Relaxed crystal structures

TiSnO4 (I41md), no spin, relaxed in r2SCAN:
{"group": "I4_1md", "cell": {"a": 6.617, "c": 6.177}, "sites": [["Sn", "4a", 0, 0, 0], ["Ti", "4a", 0, 0, 0.4978], ["O", "8b", 0, 0.3068, 0.9889], ["O", "8b", 0, 0.3035, 0.5115]]}

TiSnO4 (Cmmm), no spin, relaxed in r2SCAN:
{"group": "Cmmm", "cell": {"a": 6.619, "b": 6.644, "c": 3.071}, "sites": [["Sn", "2a", 0, 0, 0], ["Ti", "2c", 0.5, 0, 0.5], ["O", "4h", 0.2031, 0, 0.5], ["O", "4i", 0, 0.3129, 0]]}

Cu3InTe4 (P-4m2), relaxed in r2SCAN:
{"group": "P-4m2", "cell": {"a": 4.284, "c": 11.992}, "sites": [["Cu", "1a", 0, 0, 0], ["Cu", "2f", 0.5, 0.5, 0.231], ["In", "1d", 0, 0, 0.5], ["Te", "2g", 0, 0.5, 0.1141], ["Te", "2g", 0, 0.5, 0.6516]]}

Cu3InTe4 (P3m1), relaxed in r2SCAN:
{"group": "P3m1", "cell": {"a": 4.364, "c": 13.466}, "sites": [["Te", "1a", 0, 0, 0], ["Cu", "1b", "1/3", "2/3", 0.0413], ["Te", "1b", "1/3", "2/3", 0.2357], ["In", "1c", "2/3", "1/3", 0.3391], ["Cu", "1b", "1/3", "2/3", 0.5562], ["Te", "1c", "2/3", "1/3", 0.5494], ["Cu", "1c", "2/3", "1/3", 0.7568], ["Te", "1a", 0, 0, 0.79]]}
